Relaxed point defects in Ag2TiS3 (Cmce)

Each is one defect in a periodic cell, named by the atoms that it adds and removes. Nearby atoms may have rearranged, and its site needn't be the most stable one. Unless it was free, the lattice is the bulk crystal's, which may come from another functional.

Cl in place of one S atom (Ag24ClS35Ti12, charge +1), loosely relaxed in r2SCAN+rVV10:
72
Lattice="-11.0638 0 0 -5.5319 9.7095 0 0 0 -12.4994" pbc="T T T"
Ti -9.3 3.238 -12.373
Ti -3.762 6.444 -12.416
Ti -9.292 9.702 -12.404
S -3.705 2.178 -11.408
S -9.217 5.399 -11.373
S -14.755 8.646 -11.428
S -7.556 2.026 -11.172
S -13.104 5.251 -11.159
S -7.579 8.503 -11.157
S -11.09 2.484 -10.976
S -5.558 5.768 -10.972
S -11.098 8.962 -11.005
Ag -0.045 0.065 -10.174
Ag -5.591 3.373 -10.218
Ag -11.138 6.575 -10.196
Ag -13.929 7.195 -9.556
Ag -2.757 0.789 -9.548
Ag -8.357 3.937 -9.499
Ag -8.4 0.64 -9.286
Ag -2.833 3.829 -9.259
Ag -8.365 7.034 -9.287
Ag -5.551 0.226 -8.647
Ag -11.091 3.364 -8.517
Ag -5.571 6.64 -8.516
S -5.557 2.544 -7.759
S -11.088 5.751 -7.736
S -5.564 9.001 -7.708
S -13.006 8.513 -7.617
S -2.001 2.059 -7.517
S -7.534 5.296 -7.532
S -9.216 8.638 -7.485
S -9.166 2.161 -7.409
S -3.616 5.425 -7.435
Ti -14.685 9.663 -6.452
Ti -3.776 3.304 -6.355
Ti -9.28 6.502 -6.328
Ti -7.489 9.627 -6.266
Ti -7.309 3.186 -6.164
Ti -12.83 6.434 -6.145
S -7.425 1.053 -5.089
S -12.978 4.322 -5.073
S -7.448 7.605 -5.065
S -3.532 1.2 -4.957
S -9.032 4.443 -4.964
S -14.607 7.7 -4.976
Cl -11.037 0.772 -4.763
S -11.037 7.198 -4.75
S -5.497 3.949 -4.747
Ag -5.519 6.341 -4.027
Ag -11.02 3.287 -3.906
Ag -11.039 9.568 -3.938
Ag -8.228 2.612 -3.275
Ag -13.754 5.889 -3.236
Ag -8.209 9.134 -3.206
Ag -2.649 2.502 -2.993
Ag -13.814 8.967 -2.966
Ag -8.247 5.694 -2.94
Ag -5.462 3.098 -2.3
Ag -11.002 6.358 -2.29
Ag -5.436 9.516 -1.929
S -5.519 7.091 -1.551
S -5.499 0.704 -1.515
S -11.032 3.964 -1.464
S -9 1.232 -1.36
S -3.481 4.422 -1.35
S -9.009 7.658 -1.336
S -1.857 1.054 -1.112
S -7.37 4.264 -1.083
S -12.917 7.516 -1.11
Ti -12.837 3.223 -0.078
Ti -7.314 6.427 -0.09
Ti -12.827 9.695 -0.103
